Relaxed structures from a DFT study of the etch step (*O)2Si(CH3)2 + HF(g) + H2O(g) → (*O)2SiF(CH3) + CH4(g) + H2O(g) (HF replacing CH3, with H2O as the proton's relay) on amorphous SiO2 with 4.1 Si-CH3 per nm²

They can include metastable forms, forms that only their symmetry keeps from distorting, and reference structures, such as a clean host or a free molecule. Many lattices were held, and may come from another functional. Learned potentials proposed many of the starting structures, and made any amorphous part.

A slab (6 C, 1 F, 27 H, 55 O and 29 Si atoms), relaxed in r2SCAN+rVV10 with the first 34 atoms held:
118
Lattice="12.0481 0 0 -0.1842 12.0409 0 0 0 27.5" pbc="T T F"
H 6.495 8.504 6
H 1.397 2.37 6.221
H 5.891 4.253 6.189
H 11.44 11.547 6.235
O 0.269 11.591 6.618
O 0.771 2.226 6.933
O 8.161 3.645 7.092
H 10.633 4.226 7.212
Si 6.606 3.958 7.436
Si 6.571 8.685 7.449
Si 0.771 0.764 7.654
O 7.192 10.182 7.743
H 2.94 4.14 7.884
Si 9.444 3.98 8.027
O 5.941 2.668 8.148
O 7.549 7.546 8.092
O 5.076 8.57 8.086
O 2.237 0.405 8.21
O 6.488 5.182 8.481
O 9.145 0.083 8.704
O 11.695 0.874 8.784
O 9.067 5.368 8.81
O 3.884 10.753 8.875
O 9.703 2.679 8.951
Si 7.654 6.183 8.968
Si 7.948 10.878 9
Si 3.326 0.06 9.347
Si 10.2 1.178 9.301
Si 4.285 9.267 9.312
O 8.806 9.659 9.647
O 2.968 8.441 9.835
O 6.863 11.426 10.101
O 5.329 9.28 10.562
O 2.308 11.819 10.685
Si 2.997 4.304 9.335
O 2.989 5.899 9.476
O 4.47 1.164 9.66
Si 5.358 2.519 9.669
O 4.367 3.746 9.988
O 1.779 3.628 10.171
O 7.327 6.461 10.524
Si 2.852 7.029 10.592
O 6.513 2.626 10.819
O 10.329 1.08 10.901
Si 9.225 9.491 11.203
O 1.421 6.819 11.332
O 10.703 10.055 11.434
O 11.708 3.263 11.58
O 4.149 7.026 11.582
Si 1.278 3.337 11.688
O 9.051 7.979 11.714
Si 7.104 11.457 11.711
O 9.019 3.141 11.822
Si 10.439 2.326 11.935
Si 4.987 8.394 11.916
Si 7.572 2.409 12.033
Si 7.714 7.088 11.957
Si 2.027 0.321 12.132
O 7.921 0.84 12.068
O 8.202 10.356 12.096
O 1.981 1.957 12.218
O 0.335 11.87 12.355
O 6.43 7.953 12.516
O 1.642 4.597 12.682
Si 11.46 10.617 12.745
O 5.88 11.22 12.742
Si 1.155 6.159 12.795
O 3.975 9.241 12.854
O 8.098 5.977 13.042
O 0.347 9.37 13.177
O 2.791 11.657 13.247
O 10.735 1.764 13.408
O 11.693 6.219 13.407
O 7.06 2.729 13.545
O 1.933 7.196 13.8
Si 3.381 10.301 13.934
O 10.415 11.187 13.865
H 10.42 4.314 14.171
H 8.97 3.405 14.32
Si 1.153 8.553 14.319
Si 5.989 11.2 14.402
Si 10.321 0.648 14.509
Si 8.561 5.804 14.605
H 8.309 10.323 14.674
O 8.756 0.952 14.845
C 9.502 4.231 14.757
H 7.07 9.069 14.767
O 6.208 0.679 14.928
Si 7.355 1.813 14.905
O 2.267 9.572 14.867
O 4.565 10.66 14.946
Si 11.33 6.633 14.983
O 9.719 6.94 15.015
C 7.312 10.097 15.048
H 6.255 5.408 15.26
O 0.026 8.051 15.363
H 6.685 7.092 15.515
C 7.047 6.065 15.628
H 0.358 0.701 15.788
H 9.764 4.005 15.79
H 0.053 4.397 15.753
C 11.343 0.812 16.024
H 7.312 10.174 16.141
C -0.048 5.396 16.179
H 11.198 1.786 16.499
C 7.154 2.748 16.471
H 6.149 3.179 16.505
H 0.945 5.736 16.487
H 9.28 7.899 16.592
H 7.874 3.535 16.681
H 7.206 5.86 16.688
H 11.085 0.038 16.752
H 11.377 5.323 17.074
H 7.214 2.016 17.282
O 9.177 7.941 17.561
H 8.337 8.383 17.721
H 9.186 6.424 17.951
F 9.211 5.465 18.058

A slab (6 C, 1 F, 27 H, 55 O and 29 Si atoms), relaxed in r2SCAN+rVV10 with the first 34 atoms held:
118
Lattice="12.0481 0 0 -0.1842 12.0409 0 0 0 27.5" pbc="T T F"
H 6.495 8.504 6
H 1.397 2.37 6.221
H 5.891 4.253 6.189
H 11.44 11.547 6.235
O 0.269 11.591 6.618
O 0.771 2.226 6.933
O 8.161 3.645 7.092
H 10.633 4.226 7.212
Si 6.606 3.958 7.436
Si 6.571 8.685 7.449
Si 0.771 0.764 7.654
O 7.192 10.182 7.743
H 2.94 4.14 7.884
Si 9.444 3.98 8.027
O 5.941 2.668 8.148
O 7.549 7.546 8.092
O 5.076 8.57 8.086
O 2.237 0.405 8.21
O 6.488 5.182 8.481
O 9.145 0.083 8.704
O 11.695 0.874 8.784
O 9.067 5.368 8.81
O 3.884 10.753 8.875
O 9.703 2.679 8.951
Si 7.654 6.183 8.968
Si 7.948 10.878 9
Si 3.326 0.06 9.347
Si 10.2 1.178 9.301
Si 4.285 9.267 9.312
O 8.806 9.659 9.647
O 2.968 8.441 9.835
O 6.863 11.426 10.101
O 5.329 9.28 10.562
O 2.308 11.819 10.685
Si 2.997 4.302 9.335
O 2.98 5.897 9.481
O 4.468 1.166 9.659
Si 5.357 2.519 9.668
O 4.37 3.749 9.988
O 1.78 3.616 10.164
O 7.334 6.449 10.533
Si 2.848 7.031 10.594
O 6.519 2.623 10.811
O 10.342 1.085 10.901
Si 9.232 9.489 11.201
O 1.421 6.82 11.344
O 10.712 10.049 11.437
O 11.714 3.275 11.589
O 4.148 7.031 11.578
Si 1.287 3.336 11.685
O 9.051 7.974 11.713
Si 7.109 11.451 11.712
O 9.023 3.143 11.821
Si 10.447 2.331 11.936
Si 4.977 8.402 11.916
Si 7.579 2.398 12.02
Si 7.7 7.107 11.958
Si 2.036 0.319 12.136
O 7.94 0.834 12.05
O 8.209 10.35 12.092
O 1.978 1.953 12.218
O 0.354 11.847 12.375
O 6.423 7.97 12.51
O 1.675 4.594 12.671
Si 1.195 6.153 12.813
O 3.966 9.254 12.844
Si 11.459 10.607 12.757
O 5.897 11.217 12.753
H 4.851 4.773 13.051
O 8.056 6.02 13.091
O 0.316 9.345 13.208
O 2.821 11.679 13.246
O 10.74 1.772 13.411
O 7.06 2.71 13.527
O 11.756 6.173 13.481
O 1.973 7.214 13.793
Si 3.4 10.319 13.933
O 10.407 11.194 13.861
C 4.594 4.726 14.11
H 8.888 3.488 14.259
H 4.073 3.789 14.312
H 10.433 4.253 14.275
Si 1.182 8.559 14.329
H 3.95 5.569 14.36
Si 6.017 11.178 14.419
Si 10.319 0.652 14.511
Si 8.661 5.862 14.579
H 8.315 10.251 14.625
H 5.504 4.775 14.704
O 8.76 0.975 14.848
C 9.465 4.237 14.776
O 6.223 0.661 14.94
Si 7.346 1.813 14.899
H 7.049 9.039 14.863
O 2.272 9.606 14.858
O 4.583 10.651 14.95
Si 11.38 6.642 15.035
O 9.781 6.988 14.969
C 7.333 10.077 15.063
O 0.107 8.034 15.414
F 7.467 6.113 15.603
H 0.357 0.692 15.79
H 9.611 3.95 15.817
C 11.343 0.809 16.026
H 11.92 4.38 15.963
H 7.408 10.199 16.148
H 7.301 3.879 16.322
C 11.927 5.415 16.302
C 7.13 2.811 16.428
H 11.206 1.785 16.499
H 0.903 5.672 16.588
H 9.183 8.076 16.66
H 11.079 0.039 16.756
H 6.097 2.674 16.761
H 7.782 2.432 17.221
H 11.312 5.494 17.204
O 8.963 8.192 17.592
H 8.102 7.771 17.672

A slab (6 C, 1 F, 27 H, 55 O and 29 Si atoms), relaxed in r2SCAN+rVV10 with the first 34 atoms held:
118
Lattice="12.0481 0 0 -0.1842 12.0409 0 0 0 27.5" pbc="T T F"
H 6.495 8.504 6
H 1.397 2.37 6.221
H 5.891 4.253 6.189
H 11.44 11.547 6.235
O 0.269 11.591 6.618
O 0.771 2.226 6.933
O 8.161 3.645 7.092
H 10.633 4.226 7.212
Si 6.606 3.958 7.436
Si 6.571 8.685 7.449
Si 0.771 0.764 7.654
O 7.192 10.182 7.743
H 2.94 4.14 7.884
Si 9.444 3.98 8.027
O 5.941 2.668 8.148
O 7.549 7.546 8.092
O 5.076 8.57 8.086
O 2.237 0.405 8.21
O 6.488 5.182 8.481
O 9.145 0.083 8.704
O 11.695 0.874 8.784
O 9.067 5.368 8.81
O 3.884 10.753 8.875
O 9.703 2.679 8.951
Si 7.654 6.183 8.968
Si 7.948 10.878 9
Si 3.326 0.06 9.347
Si 10.2 1.178 9.301
Si 4.285 9.267 9.312
O 8.806 9.659 9.647
O 2.968 8.441 9.835
O 6.863 11.426 10.101
O 5.329 9.28 10.562
O 2.308 11.819 10.685
Si 2.997 4.303 9.334
O 2.983 5.898 9.477
O 4.469 1.166 9.659
Si 5.358 2.52 9.669
O 4.367 3.748 9.986
O 1.778 3.626 10.168
O 7.332 6.455 10.529
Si 2.851 7.03 10.592
O 6.512 2.629 10.82
O 10.329 1.081 10.901
Si 9.219 9.492 11.206
O 1.422 6.821 11.339
O 10.696 10.057 11.448
O 11.704 3.272 11.574
O 4.148 7.025 11.581
Si 1.274 3.334 11.683
O 9.045 7.979 11.719
Si 7.097 11.456 11.712
O 9.016 3.139 11.826
Si 10.438 2.328 11.934
Si 4.98 8.398 11.915
Si 7.567 2.408 12.036
Si 7.705 7.092 11.963
Si 2.027 0.319 12.132
O 7.914 0.84 12.065
O 8.198 10.357 12.097
O 1.972 1.954 12.215
O 0.342 11.853 12.358
O 6.422 7.958 12.514
O 1.649 4.592 12.68
O 5.871 11.213 12.736
Si 1.169 6.153 12.8
O 3.959 9.242 12.846
Si 11.455 10.615 12.759
O 8.069 5.997 13.074
O 0.326 9.351 13.191
O 2.797 11.664 13.248
O 10.752 1.765 13.4
O 11.713 6.208 13.431
O 7.053 2.729 13.547
O 1.944 7.192 13.807
Si 3.385 10.307 13.931
O 10.433 11.193 13.896
H 10.411 4.315 14.166
H 8.928 3.452 14.288
Si 1.166 8.551 14.316
Si 5.995 11.184 14.401
Si 10.332 0.666 14.522
Si 8.568 5.834 14.625
C 9.49 4.246 14.75
H 7.114 9.067 14.658
H 8.314 10.362 14.722
O 8.764 0.971 14.817
O 6.209 0.666 14.915
Si 7.354 1.799 14.901
O 2.263 9.582 14.862
O 4.567 10.649 14.945
Si 11.33 6.631 14.992
O 9.733 6.966 15.005
C 7.31 10.076 15.029
O 0.052 8.044 15.386
H 6.324 5.391 15.497
H 6.719 7.106 15.602
C 7.122 6.098 15.738
H 0.367 0.718 15.803
H 9.747 3.962 15.77
H -0.034 4.386 15.838
C 11.358 0.896 16.023
H 7.258 10.079 16.122
C 11.961 5.404 16.223
H 9.462 8.587 16.305
H 11.258 1.918 16.399
C 7.15 2.709 16.482
H 0.921 5.71 16.514
H 6.126 3.084 16.557
H 7.834 3.533 16.664
H 10.831 9.107 16.686
H 11.039 0.222 16.82
H 7.381 5.98 16.793
O 9.915 9.092 16.997
H 11.35 5.398 17.13
H 7.289 1.968 17.276
H 9.26 10.455 17.39
F 8.86 11.3 17.621

A slab (6 C, 1 F, 27 H, 55 O and 29 Si atoms), relaxed in r2SCAN+rVV10 with the first 34 atoms held:
118
Lattice="12.0481 0 0 -0.1842 12.0409 0 0 0 27.5" pbc="T T F"
H 6.495 8.504 6
H 1.397 2.37 6.221
H 5.891 4.253 6.189
H 11.44 11.547 6.235
O 0.269 11.591 6.618
O 0.771 2.226 6.933
O 8.161 3.645 7.092
H 10.633 4.226 7.212
Si 6.606 3.958 7.436
Si 6.571 8.685 7.449
Si 0.771 0.764 7.654
O 7.192 10.182 7.743
H 2.94 4.14 7.884
Si 9.444 3.98 8.027
O 5.941 2.668 8.148
O 7.549 7.546 8.092
O 5.076 8.57 8.086
O 2.237 0.405 8.21
O 6.488 5.182 8.481
O 9.145 0.083 8.704
O 11.695 0.874 8.784
O 9.067 5.368 8.81
O 3.884 10.753 8.875
O 9.703 2.679 8.951
Si 7.654 6.183 8.968
Si 7.948 10.878 9
Si 3.326 0.06 9.347
Si 10.2 1.178 9.301
Si 4.285 9.267 9.312
O 8.806 9.659 9.647
O 2.968 8.441 9.835
O 6.863 11.426 10.101
O 5.329 9.28 10.562
O 2.308 11.819 10.685
Si 2.998 4.303 9.334
O 2.987 5.899 9.476
O 4.469 1.165 9.659
Si 5.359 2.519 9.67
O 4.368 3.747 9.987
O 1.779 3.628 10.167
O 7.332 6.454 10.529
Si 2.853 7.029 10.591
O 6.511 2.626 10.823
O 10.329 1.08 10.9
Si 9.219 9.49 11.206
O 1.422 6.821 11.334
O 10.696 10.056 11.446
O 11.702 3.274 11.567
O 4.147 7.026 11.582
Si 1.272 3.336 11.681
O 9.045 7.977 11.719
Si 7.098 11.454 11.713
O 9.015 3.139 11.825
Si 10.438 2.329 11.931
Si 4.979 8.399 11.916
Si 7.568 2.405 12.038
Si 7.705 7.091 11.964
Si 2.027 0.32 12.131
O 7.917 0.837 12.066
O 8.197 10.354 12.097
O 1.97 1.955 12.214
O 0.342 11.853 12.355
O 6.421 7.958 12.514
O 1.644 4.593 12.68
O 5.873 11.212 12.739
Si 1.166 6.155 12.795
O 3.959 9.244 12.847
Si 11.456 10.614 12.756
O 8.068 5.998 13.077
O 0.328 9.351 13.187
O 2.796 11.668 13.248
O 10.757 1.767 13.396
O 11.708 6.217 13.419
O 7.059 2.724 13.552
O 1.943 7.193 13.803
Si 3.385 10.31 13.931
O 10.435 11.191 13.892
H 10.41 4.317 14.162
H 8.929 3.452 14.286
Si 1.167 8.552 14.314
Si 5.999 11.181 14.404
Si 10.346 0.666 14.52
Si 8.568 5.834 14.627
C 9.491 4.245 14.748
H 7.12 9.064 14.651
H 8.315 10.364 14.73
O 8.78 0.973 14.826
O 6.224 0.661 14.922
Si 7.367 1.795 14.906
O 2.261 9.586 14.862
O 4.567 10.653 14.945
Si 11.333 6.631 14.985
O 9.735 6.963 15.009
C 7.312 10.07 15.031
O 0.054 8.043 15.383
H 6.321 5.4 15.498
H 6.728 7.112 15.616
H 0.416 0.769 15.733
C 7.124 6.1 15.743
H 9.752 3.961 15.767
H -0.001 4.38 15.778
C 11.409 0.893 15.997
H 7.255 10.065 16.124
C -0.065 5.388 16.189
H 9.461 8.605 16.3
H 11.28 1.898 16.41
C 7.162 2.708 16.486
H 0.942 5.701 16.481
H 6.13 3.061 16.569
H 7.829 3.547 16.657
H 10.839 9.109 16.67
H 11.152 0.182 16.784
H 7.384 5.972 16.797
O 9.924 9.111 16.985
H 11.378 5.348 17.1
H 7.323 1.973 17.281
H 9.288 10.487 17.362
F 8.9 11.34 17.582

A slab (6 C, 1 F, 27 H, 55 O and 29 Si atoms), relaxed in r2SCAN+rVV10 with the first 34 atoms held:
118
Lattice="12.0481 0 0 -0.1842 12.0409 0 0 0 27.5" pbc="T T F"
H 6.495 8.504 6
H 1.397 2.37 6.221
H 5.891 4.253 6.189
H 11.44 11.547 6.235
O 0.269 11.591 6.618
O 0.771 2.226 6.933
O 8.161 3.645 7.092
H 10.633 4.226 7.212
Si 6.606 3.958 7.436
Si 6.571 8.685 7.449
Si 0.771 0.764 7.654
O 7.192 10.182 7.743
H 2.94 4.14 7.884
Si 9.444 3.98 8.027
O 5.941 2.668 8.148
O 7.549 7.546 8.092
O 5.076 8.57 8.086
O 2.237 0.405 8.21
O 6.488 5.182 8.481
O 9.145 0.083 8.704
O 11.695 0.874 8.784
O 9.067 5.368 8.81
O 3.884 10.753 8.875
O 9.703 2.679 8.951
Si 7.654 6.183 8.968
Si 7.948 10.878 9
Si 3.326 0.06 9.347
Si 10.2 1.178 9.301
Si 4.285 9.267 9.312
O 8.806 9.659 9.647
O 2.968 8.441 9.835
O 6.863 11.426 10.101
O 5.329 9.28 10.562
O 2.308 11.819 10.685
Si 2.999 4.303 9.334
O 2.991 5.898 9.475
O 4.47 1.164 9.659
Si 5.357 2.519 9.668
O 4.368 3.746 9.988
O 1.78 3.626 10.169
O 7.33 6.457 10.526
Si 2.852 7.029 10.59
O 6.513 2.622 10.818
O 10.329 1.081 10.901
Si 9.223 9.49 11.204
O 1.42 6.817 11.326
O 10.701 10.053 11.439
O 11.707 3.266 11.576
O 4.149 7.025 11.581
Si 1.278 3.336 11.685
O 9.048 7.978 11.715
Si 7.104 11.457 11.711
O 9.017 3.142 11.819
Si 10.438 2.329 11.932
Si 4.984 8.394 11.916
Si 7.572 2.407 12.031
Si 7.711 7.088 11.96
Si 2.025 0.318 12.132
O 7.924 0.839 12.069
O 8.198 10.353 12.097
O 1.976 1.954 12.218
O 0.335 11.864 12.356
O 6.427 7.954 12.516
O 1.644 4.596 12.679
O 5.878 11.225 12.74
Si 1.157 6.158 12.79
Si 11.455 10.615 12.751
O 3.974 9.243 12.853
O 8.089 5.987 13.058
O 0.335 9.367 13.193
O 2.789 11.656 13.249
O 10.734 1.769 13.405
O 11.696 6.218 13.403
O 7.058 2.728 13.542
O 1.937 7.195 13.793
Si 3.38 10.3 13.934
O 10.411 11.193 13.869
H 10.41 4.314 14.157
H 8.954 3.413 14.308
Si 1.155 8.547 14.324
Si 5.988 11.202 14.401
Si 10.324 0.656 14.51
Si 8.564 5.81 14.617
H 7.081 9.074 14.745
H 8.309 10.34 14.693
C 9.496 4.231 14.75
O 6.21 0.68 14.929
O 8.76 0.961 14.852
Si 7.355 1.815 14.905
O 2.267 9.57 14.867
O 4.564 10.661 14.946
Si 11.341 6.62 14.983
O 9.732 6.936 15.022
C 7.308 10.1 15.047
H 6.257 5.447 15.307
O 0.042 8.033 15.375
H 6.73 7.116 15.584
H 0.051 4.369 15.723
C 7.072 6.08 15.67
H 0.373 0.718 15.763
H 9.766 3.991 15.778
C 11.361 0.825 16.015
H 7.289 10.16 16.14
C -0.034 5.365 16.161
H 11.22 1.799 16.491
C 7.145 2.757 16.466
H 6.16 3.234 16.47
H 0.966 5.693 16.458
H 9.304 7.91 16.587
H 11.117 0.051 16.748
H 7.893 3.51 16.7
H 7.25 5.851 16.721
H 11.402 5.291 17.064
H 7.145 2.022 17.278
O 9.181 7.971 17.553
H 8.324 8.389 17.683
H 9.215 6.455 17.963
F 9.255 5.498 18.081

A slab (6 C, 1 F, 27 H, 55 O and 29 Si atoms), relaxed in r2SCAN+rVV10 with the first 34 atoms held:
118
Lattice="12.0481 0 0 -0.1842 12.0409 0 0 0 27.5" pbc="T T F"
H 6.495 8.504 6
H 1.397 2.37 6.221
H 5.891 4.253 6.189
H 11.44 11.547 6.235
O 0.269 11.591 6.618
O 0.771 2.226 6.933
O 8.161 3.645 7.092
H 10.633 4.226 7.212
Si 6.606 3.958 7.436
Si 6.571 8.685 7.449
Si 0.771 0.764 7.654
O 7.192 10.182 7.743
H 2.94 4.14 7.884
Si 9.444 3.98 8.027
O 5.941 2.668 8.148
O 7.549 7.546 8.092
O 5.076 8.57 8.086
O 2.237 0.405 8.21
O 6.488 5.182 8.481
O 9.145 0.083 8.704
O 11.695 0.874 8.784
O 9.067 5.368 8.81
O 3.884 10.753 8.875
O 9.703 2.679 8.951
Si 7.654 6.183 8.968
Si 7.948 10.878 9
Si 3.326 0.06 9.347
Si 10.2 1.178 9.301
Si 4.285 9.267 9.312
O 8.806 9.659 9.647
O 2.968 8.441 9.835
O 6.863 11.426 10.101
O 5.329 9.28 10.562
O 2.308 11.819 10.685
Si 2.998 4.304 9.334
O 2.992 5.899 9.474
O 4.47 1.164 9.659
Si 5.357 2.519 9.667
O 4.367 3.745 9.988
O 1.779 3.628 10.17
O 7.329 6.461 10.524
Si 2.853 7.028 10.59
O 6.514 2.625 10.814
O 10.328 1.081 10.902
Si 9.223 9.494 11.205
O 1.421 6.816 11.326
O 10.699 10.062 11.442
O 11.709 3.262 11.579
O 4.15 7.024 11.58
Si 1.279 3.335 11.686
O 9.05 7.981 11.715
Si 7.101 11.459 11.711
O 9.017 3.143 11.819
Si 10.437 2.329 11.934
Si 4.987 8.393 11.916
Si 7.57 2.412 12.029
Si 7.714 7.089 11.958
Si 2.027 0.319 12.133
O 7.918 0.842 12.07
O 8.197 10.356 12.097
O 1.981 1.955 12.218
O 0.335 11.869 12.36
O 6.43 7.953 12.517
O 1.644 4.596 12.68
O 5.875 11.224 12.738
Si 1.156 6.157 12.79
Si 11.453 10.623 12.755
O 3.975 9.239 12.854
O 8.098 5.98 13.045
O 0.331 9.372 13.195
O 2.791 11.653 13.247
O 10.73 1.772 13.41
O 11.694 6.216 13.401
O 7.051 2.738 13.536
O 1.932 7.197 13.793
Si 3.38 10.297 13.934
O 10.409 11.2 13.874
H 10.405 4.309 14.177
H 8.949 3.41 14.324
Si 1.15 8.549 14.324
Si 5.983 11.209 14.398
Si 10.311 0.662 14.515
Si 8.558 5.811 14.609
H 8.31 10.36 14.692
O 8.745 0.97 14.848
C 9.487 4.232 14.763
H 7.086 9.091 14.774
O 6.194 0.69 14.918
Si 7.34 1.825 14.899
O 2.266 9.569 14.867
O 4.564 10.659 14.946
Si 11.335 6.62 14.98
O 9.726 6.937 15.013
C 7.312 10.123 15.055
H 6.245 5.442 15.261
O 0.034 8.033 15.373
H 6.696 7.121 15.514
C 7.045 6.09 15.629
H 0.048 4.371 15.719
H 0.342 0.737 15.806
H 9.747 4.002 15.796
C 11.325 0.836 16.035
H 7.298 10.204 16.148
C -0.039 5.366 16.157
H 11.166 1.81 16.507
C 7.118 2.766 16.459
H 6.125 3.224 16.461
H 0.96 5.696 16.455
H 9.296 7.975 16.541
H 7.852 3.534 16.689
H 7.202 5.885 16.689
H 11.069 0.062 16.764
H 11.397 5.292 17.06
H 7.132 2.033 17.272
O 9.167 8.051 17.505
H 8.306 8.465 17.622
H 9.195 6.534 17.907
F 9.233 5.575 18.01

A slab (5 C, 1 F, 21 H, 54 O and 29 Si atoms), relaxed in r2SCAN+rVV10 with the first 34 atoms held:
110
Lattice="12.0481 0 0 -0.1842 12.0409 0 0 0 27.5" pbc="T T F"
H 6.495 8.504 6
H 1.397 2.37 6.221
H 5.891 4.253 6.189
H 11.44 11.547 6.235
O 0.269 11.591 6.618
O 0.771 2.226 6.933
O 8.161 3.645 7.092
H 10.633 4.226 7.212
Si 6.606 3.958 7.436
Si 6.571 8.685 7.449
Si 0.771 0.764 7.654
O 7.192 10.182 7.743
H 2.94 4.14 7.884
Si 9.444 3.98 8.027
O 5.941 2.668 8.148
O 7.549 7.546 8.092
O 5.076 8.57 8.086
O 2.237 0.405 8.21
O 6.488 5.182 8.481
O 9.145 0.083 8.704
O 11.695 0.874 8.784
O 9.067 5.368 8.81
O 3.884 10.753 8.875
O 9.703 2.679 8.951
Si 7.654 6.183 8.968
Si 7.948 10.878 9
Si 3.326 0.06 9.347
Si 10.2 1.178 9.301
Si 4.285 9.267 9.312
O 8.806 9.659 9.647
O 2.968 8.441 9.835
O 6.863 11.426 10.101
O 5.329 9.28 10.562
O 2.308 11.819 10.685
Si 3.015 4.295 9.328
O 3.018 5.892 9.459
O 4.472 1.163 9.66
Si 5.366 2.514 9.671
O 4.381 3.745 9.991
O 1.799 3.599 10.147
O 7.298 6.465 10.513
Si 2.855 7.02 10.57
O 6.521 2.623 10.821
O 10.329 1.094 10.905
Si 9.194 9.483 11.214
O 1.407 6.793 11.269
O 11.717 3.275 11.536
O 10.676 10.023 11.475
O 4.134 7.029 11.582
Si 1.286 3.316 11.66
O 9.013 7.969 11.728
Si 7.091 11.479 11.715
O 9.025 3.169 11.793
Si 10.442 2.361 11.922
Si 7.673 7.084 11.946
Si 4.969 8.398 11.918
Si 7.588 2.432 12.034
Si 1.997 0.294 12.129
O 7.924 0.856 12.083
O 8.168 10.353 12.098
O 1.955 1.929 12.215
O 0.308 11.831 12.333
O 6.406 7.948 12.524
O 1.681 4.577 12.639
Si 1.153 6.124 12.727
O 5.851 11.268 12.734
Si 11.419 10.61 12.782
O 3.978 9.243 12.875
O 8.013 5.931 13.012
O 11.681 6.145 13.306
O 0.252 9.356 13.299
O 2.724 11.614 13.261
O 10.741 1.842 13.412
O 7.096 2.787 13.543
O 1.919 7.168 13.728
O 10.384 11.247 13.871
Si 3.346 10.278 13.956
Si 1.123 8.472 14.341
Si 5.951 11.26 14.399
Si 10.337 0.716 14.509
Si 8.455 5.782 14.559
F 9.064 4.311 14.704
H 7.044 9.126 14.691
H 8.262 10.396 14.715
O 6.222 0.743 14.912
O 8.784 1.022 14.871
Si 7.384 1.873 14.897
Si 11.301 6.461 14.89
O 9.702 6.757 14.935
O 2.255 9.491 14.878
O 4.518 10.729 14.948
C 7.256 10.139 15.04
H 6.176 5.455 15.355
O 0.05 7.823 15.374
H 11.432 4.106 15.535
H 6.72 7.117 15.59
H 0.411 0.778 15.729
C 7.025 6.07 15.664
C 11.82 5.043 15.94
C 11.402 0.865 15.999
H 0.864 4.98 15.967
H 7.222 10.142 16.134
H 11.258 1.824 16.503
C 7.223 2.787 16.484
H 6.295 3.361 16.525
H 11.178 0.068 16.714
H 8.06 3.447 16.699
H 7.251 5.86 16.711
H 11.468 5.151 16.969
H 7.171 2.03 17.273

A slab (5 C, 1 F, 21 H, 54 O and 29 Si atoms), relaxed in r2SCAN+rVV10 with the first 34 atoms held:
110
Lattice="12.0481 0 0 -0.1842 12.0409 0 0 0 27.5" pbc="T T F"
H 6.495 8.504 6
H 1.397 2.37 6.221
H 5.891 4.253 6.189
H 11.44 11.547 6.235
O 0.269 11.591 6.618
O 0.771 2.226 6.933
O 8.161 3.645 7.092
H 10.633 4.226 7.212
Si 6.606 3.958 7.436
Si 6.571 8.685 7.449
Si 0.771 0.764 7.654
O 7.192 10.182 7.743
H 2.94 4.14 7.884
Si 9.444 3.98 8.027
O 5.941 2.668 8.148
O 7.549 7.546 8.092
O 5.076 8.57 8.086
O 2.237 0.405 8.21
O 6.488 5.182 8.481
O 9.145 0.083 8.704
O 11.695 0.874 8.784
O 9.067 5.368 8.81
O 3.884 10.753 8.875
O 9.703 2.679 8.951
Si 7.654 6.183 8.968
Si 7.948 10.878 9
Si 3.326 0.06 9.347
Si 10.2 1.178 9.301
Si 4.285 9.267 9.312
O 8.806 9.659 9.647
O 2.968 8.441 9.835
O 6.863 11.426 10.101
O 5.329 9.28 10.562
O 2.308 11.819 10.685
Si 2.998 4.303 9.335
O 2.987 5.898 9.479
O 4.469 1.165 9.659
Si 5.357 2.518 9.666
O 4.368 3.746 9.988
O 1.779 3.623 10.167
O 7.334 6.453 10.531
Si 2.852 7.03 10.595
O 6.52 2.621 10.807
O 10.342 1.089 10.902
Si 9.232 9.489 11.201
O 1.425 6.815 11.343
O 10.712 10.05 11.436
O 11.714 3.281 11.592
O 4.15 7.029 11.582
Si 1.288 3.339 11.688
O 9.052 7.975 11.713
Si 7.109 11.451 11.712
O 9.02 3.143 11.825
Si 10.446 2.335 11.936
Si 4.98 8.401 11.917
Si 7.574 2.4 12.02
Si 7.702 7.106 11.958
Si 2.034 0.319 12.135
O 7.935 0.835 12.056
O 8.211 10.354 12.092
O 1.976 1.953 12.216
O 0.351 11.848 12.374
O 6.427 7.973 12.51
O 1.683 4.593 12.679
Si 1.196 6.152 12.814
O 3.965 9.253 12.843
Si 11.459 10.607 12.757
O 5.896 11.213 12.752
O 8.057 6.014 13.084
O 0.317 9.345 13.208
O 2.816 11.676 13.247
O 10.742 1.775 13.41
O 7.043 2.714 13.524
O 11.752 6.177 13.469
O 1.974 7.21 13.795
Si 3.395 10.315 13.932
O 10.407 11.196 13.861
H 8.882 3.476 14.256
H 10.423 4.247 14.272
Si 1.179 8.553 14.329
Si 6.013 11.175 14.416
Si 10.316 0.654 14.505
Si 8.648 5.855 14.581
H 8.314 10.255 14.642
O 8.758 0.979 14.845
C 9.455 4.227 14.773
O 6.221 0.659 14.938
Si 7.341 1.815 14.894
H 7.054 9.037 14.873
O 2.269 9.601 14.86
O 4.579 10.65 14.949
Si 11.363 6.641 15.024
O 9.769 6.97 14.978
C 7.329 10.078 15.069
O 0.1 8.028 15.41
F 7.433 6.077 15.579
H 0.356 0.697 15.783
H 9.603 3.939 15.813
H 11.944 4.373 15.911
C 11.342 0.813 16.02
H 7.386 10.207 16.154
H 7.267 3.883 16.307
C 11.936 5.401 16.272
C 7.123 2.812 16.424
H 11.204 1.79 16.492
H 0.908 5.668 16.561
H 11.08 0.044 16.751
H 6.097 2.653 16.767
H 7.791 2.452 17.211
H 11.322 5.443 17.177
